Relaxed structures: F-43m ScPdSb(110) on I41/amd YPO4(100)

3 cells of ScPdSb(110) on 2 of YPO4(100), with [001] along [001]; the film is strained by +2.2% and −4.8% in the plane and +1.8% along its normal. The learned potential PET-MAD placed the film on the substrate, for up to three pairs of terminations. DFT then relaxed up to 6 Å on each side of the interface, with the rest of the substrate held and the rest of the film rigid, and the same atoms of each slab alone.

The interface (96 O, 24 P, 30 Pd, 30 Sb, 30 Sc and 24 Y atoms), relaxed in r2SCAN+rVV10:
234
Lattice="6.0219 0 0 0 13.7222 0 0 0 56" pbc="T T F"
O 5.505 0 6.969
O 5.03 3.429 6.97
O 5.505 6.861 6.969
O 5.03 10.29 6.97
P 4.497 0 8.091
O 3.492 1.186 8.08
O 1.023 2.244 8.08
P 0.017 3.431 8.09
O 1.021 4.618 8.076
O 3.493 5.674 8.078
P 4.497 6.861 8.091
O 3.492 8.048 8.08
O 1.023 9.105 8.08
P 0.017 10.291 8.09
O 1.021 11.479 8.076
O 3.493 12.535 8.078
Y 1.41 0 8.211
Y 3.103 3.431 8.213
Y 1.41 6.861 8.211
Y 3.103 10.292 8.213
O 5.389 -0.001 9.379
O 5.149 3.432 9.379
O 5.389 6.86 9.379
O 5.149 10.293 9.379
O 2.481 3.433 10.397
O 2.033 6.859 10.397
O 2.481 10.294 10.397
O 2.033 13.721 10.397
P 3.001 0 11.597
Y 6.004 0.001 11.594
O 3.956 1.206 11.599
O 0.559 2.226 11.599
P 1.514 3.431 11.598
Y 4.534 3.432 11.593
O 0.558 4.636 11.601
O 3.958 5.656 11.6
P 3.001 6.861 11.597
Y 6.004 6.862 11.594
O 3.956 8.067 11.599
O 0.559 9.087 11.599
P 1.514 10.292 11.598
Y 4.534 10.293 11.593
O 0.558 11.497 11.601
O 3.958 12.517 11.6
O 2.054 0 12.808
O 2.462 3.431 12.808
O 2.054 6.861 12.808
O 2.462 10.292 12.808
O 5.473 0 13.831
O 5.065 3.431 13.831
O 5.473 6.861 13.831
O 5.065 10.292 13.831
Y 1.505 0 15.035
P 4.516 0 15.035
O 3.56 1.204 15.035
O 0.956 2.227 15.035
P 0 3.431 15.035
Y 3.011 3.431 15.035
O 0.956 4.634 15.035
O 3.56 5.658 15.035
Y 1.505 6.861 15.035
P 4.516 6.861 15.035
O 3.56 8.065 15.035
O 0.956 9.088 15.035
P 0 10.292 15.035
Y 3.011 10.292 15.035
O 0.956 11.495 15.035
O 3.56 12.519 15.035
O 5.473 0 16.238
O 5.065 3.431 16.238
O 5.473 6.861 16.238
O 5.065 10.292 16.238
O 2.054 0 17.262
O 2.462 3.431 17.262
O 2.054 6.861 17.262
O 2.462 10.292 17.262
Y 0 0 18.465
P 3.011 0 18.465
O 3.967 1.204 18.465
O 0.549 2.227 18.465
P 1.505 3.431 18.465
Y 4.516 3.431 18.465
O 0.549 4.634 18.465
O 3.967 5.658 18.465
Y 0 6.861 18.465
P 3.011 6.861 18.465
O 3.967 8.065 18.465
O 0.549 9.088 18.465
P 1.505 10.292 18.465
Y 4.516 10.292 18.465
O 0.549 11.495 18.465
O 3.967 12.519 18.465
O 2.054 0 19.669
O 2.462 3.431 19.669
O 2.054 6.861 19.669
O 2.462 10.292 19.669
O 5.473 0 20.692
O 5.065 3.431 20.692
O 5.473 6.861 20.692
O 5.065 10.292 20.692
O 3.558 1.202 21.904
O 0.949 2.221 21.907
Y 3.008 3.425 21.885
P 6.012 3.427 21.907
O 0.957 4.626 21.905
O 3.553 5.649 21.897
P 4.522 6.847 21.908
Y 1.5 6.853 21.897
O 3.562 8.053 21.925
O 0.955 9.087 21.919
Y 3.018 10.288 21.899
P 6.015 10.293 21.911
O 0.961 11.493 21.906
O 3.556 12.519 21.898
Y 1.502 13.72 21.887
P 4.519 13.72 21.903
O 5.482 0.001 23.106
O 5.043 3.427 23.107
O 5.491 6.813 23.104
O 5.051 10.31 23.111
O 2.042 0.014 24.12
O 2.443 3.404 24.12
O 2.014 6.776 24.145
O 2.496 10.324 24.137
O 4.012 8.07 25.078
O 0.482 4.63 25.239
O 0.519 9.061 25.168
O 3.995 12.485 25.209
O 3.984 1.18 25.334
O 0.488 2.215 25.301
P 1.43 3.426 25.276
P 3.037 6.908 25.282
P 1.49 10.242 25.289
P 3.046 13.687 25.282
Y 4.439 3.433 25.363
O 3.963 5.686 25.394
Y 0.015 6.858 25.377
Y 4.507 10.258 25.395
O 0.548 11.456 25.353
Y 0.021 13.698 25.351
O 2.349 3.466 26.516
O 2.162 7.12 26.542
O 2.394 10.104 26.544
O 2.113 13.629 26.511
Sc 2.259 8.617 28.209
Sb 5.212 8.619 28.298
Sb 5.194 4.031 28.405
Sb 5.157 13.163 28.411
Sc 2.185 3.999 28.531
Pd 0.652 6.314 28.52
Pd 0.642 1.738 28.627
Pd 0.661 10.884 28.564
Sc 2.16 13.19 28.55
Pd 3.755 8.59 30.636
Sb 2.288 1.736 30.717
Sc 5.268 1.734 30.737
Sb 2.274 6.332 30.658
Sc 5.269 6.304 30.663
Sb 2.29 10.859 30.667
Sc 5.28 10.886 30.685
Pd 3.749 4.027 30.751
Pd 3.744 13.168 30.778
Pd 0.767 6.316 32.947
Sc 2.272 8.59 32.932
Sb 5.274 8.59 32.935
Pd 0.771 1.734 32.974
Sc 2.262 4.031 32.976
Sb 5.291 4.027 32.975
Pd 0.774 10.865 32.951
Sc 2.263 13.155 32.983
Sb 5.298 13.159 32.984
Sb 2.279 1.729 35.226
Sc 5.286 1.73 35.229
Pd 3.782 4.016 35.229
Sb 2.279 6.303 35.226
Sc 5.286 6.304 35.229
Pd 3.782 8.59 35.229
Sb 2.279 10.877 35.226
Sc 5.286 10.878 35.229
Pd 3.782 13.164 35.229
Pd 0.771 1.729 37.506
Sc 2.275 4.016 37.506
Sb 5.29 4.016 37.504
Pd 0.771 6.303 37.506
Sc 2.275 8.591 37.506
Sb 5.29 8.59 37.504
Pd 0.771 10.877 37.506
Sc 2.275 13.165 37.506
Sb 5.29 13.164 37.504
Sb 2.279 1.729 39.782
Sc 5.286 1.73 39.784
Pd 3.782 4.016 39.784
Sb 2.279 6.303 39.782
Sc 5.286 6.304 39.784
Pd 3.782 8.59 39.784
Sb 2.279 10.877 39.782
Sc 5.286 10.878 39.784
Pd 3.782 13.164 39.784
Pd 0.771 1.729 42.061
Sc 2.275 4.016 42.062
Sb 5.29 4.016 42.059
Pd 0.771 6.303 42.061
Sc 2.275 8.591 42.062
Sb 5.29 8.59 42.059
Pd 0.771 10.877 42.061
Sc 2.275 13.165 42.062
Sb 5.29 13.164 42.059
Sb 2.279 1.729 44.337
Sc 5.286 1.73 44.339
Pd 3.782 4.016 44.339
Sb 2.279 6.303 44.337
Sc 5.286 6.304 44.339
Pd 3.782 8.59 44.339
Sb 2.279 10.877 44.337
Sc 5.286 10.878 44.339
Pd 3.782 13.164 44.339
Pd 0.766 1.728 46.578
Sc 2.266 4.016 46.643
Sb 5.292 4.016 46.617
Pd 0.766 6.302 46.578
Sc 2.266 8.59 46.643
Sb 5.292 8.59 46.617
Pd 0.766 10.876 46.578
Sc 2.266 13.164 46.643
Sb 5.292 13.164 46.617
Sc 5.199 1.73 48.734
Sc 5.199 6.304 48.734
Sc 5.199 10.878 48.734
Pd 3.671 4.016 48.786
Pd 3.671 8.59 48.786
Pd 3.671 13.164 48.786
Sb 2.154 1.729 49.057
Sb 2.154 6.303 49.057
Sb 2.154 10.877 49.057

The strained slab of F-43m ScPdSb(110) alone (30 Pd, 30 Sb and 30 Sc atoms), relaxed in r2SCAN+rVV10:
90
Lattice="6.0219 0 0 0 13.7222 0 0 0 34.56" pbc="T T F"
Sb 5.09 3.988 6.875
Sb 5.09 8.562 6.875
Sb 5.09 13.136 6.875
Pd 0.63 1.701 7.175
Sc 2.124 3.988 7.193
Pd 0.63 6.275 7.175
Sc 2.124 8.562 7.193
Pd 0.63 10.849 7.175
Sc 2.124 13.136 7.193
Sb 2.24 1.701 9.312
Sc 5.233 1.701 9.286
Sb 2.24 6.275 9.312
Sc 5.233 6.275 9.286
Sb 2.24 10.849 9.312
Sc 5.233 10.849 9.286
Pd 3.705 3.988 9.35
Pd 3.705 8.562 9.35
Pd 3.705 13.136 9.35
Pd 0.727 1.702 11.583
Sc 2.22 3.989 11.594
Sb 5.245 3.989 11.587
Pd 0.727 6.276 11.583
Sc 2.22 8.563 11.594
Sb 5.245 8.563 11.587
Pd 0.727 10.85 11.583
Sc 2.22 13.137 11.594
Sb 5.245 13.137 11.587
Sb 2.234 1.702 13.852
Sc 5.24 1.703 13.854
Pd 3.736 3.99 13.854
Sb 2.234 6.276 13.852
Sc 5.24 6.277 13.854
Pd 3.736 8.564 13.854
Sb 2.234 10.851 13.852
Sc 5.24 10.851 13.854
Pd 3.736 13.138 13.854
Pd 0.725 1.702 16.132
Sc 2.229 3.99 16.132
Sb 5.245 3.989 16.13
Pd 0.725 6.277 16.132
Sc 2.229 8.564 16.132
Sb 5.245 8.563 16.13
Pd 0.725 10.851 16.132
Sc 2.229 13.138 16.132
Sb 5.245 13.138 16.13
Sb 2.234 1.702 18.407
Sc 5.24 1.703 18.409
Pd 3.736 3.99 18.409
Sb 2.234 6.276 18.407
Sc 5.24 6.277 18.409
Pd 3.736 8.564 18.409
Sb 2.234 10.851 18.407
Sc 5.24 10.851 18.409
Pd 3.736 13.138 18.409
Pd 0.725 1.702 20.687
Sc 2.229 3.99 20.687
Sb 5.245 3.989 20.685
Pd 0.725 6.277 20.687
Sc 2.229 8.564 20.687
Sb 5.245 8.563 20.685
Pd 0.725 10.851 20.687
Sc 2.229 13.138 20.687
Sb 5.245 13.138 20.685
Sb 2.234 1.702 22.962
Sc 5.24 1.703 22.965
Pd 3.736 3.99 22.965
Sb 2.234 6.276 22.962
Sc 5.24 6.277 22.965
Pd 3.736 8.564 22.965
Sb 2.234 10.851 22.962
Sc 5.24 10.851 22.965
Pd 3.736 13.138 22.965
Pd 0.721 1.701 25.203
Sb 5.246 3.99 25.242
Pd 0.721 6.275 25.203
Sb 5.246 8.564 25.242
Pd 0.721 10.849 25.203
Sb 5.246 13.138 25.242
Sc 2.22 3.989 25.268
Sc 2.22 8.563 25.268
Sc 2.22 13.138 25.268
Sc 5.153 1.704 27.36
Pd 3.625 3.99 27.411
Sc 5.153 6.278 27.36
Pd 3.625 8.564 27.411
Sc 5.153 10.852 27.36
Pd 3.625 13.138 27.411
Sb 2.109 1.703 27.682
Sb 2.109 6.277 27.682
Sb 2.109 10.851 27.682
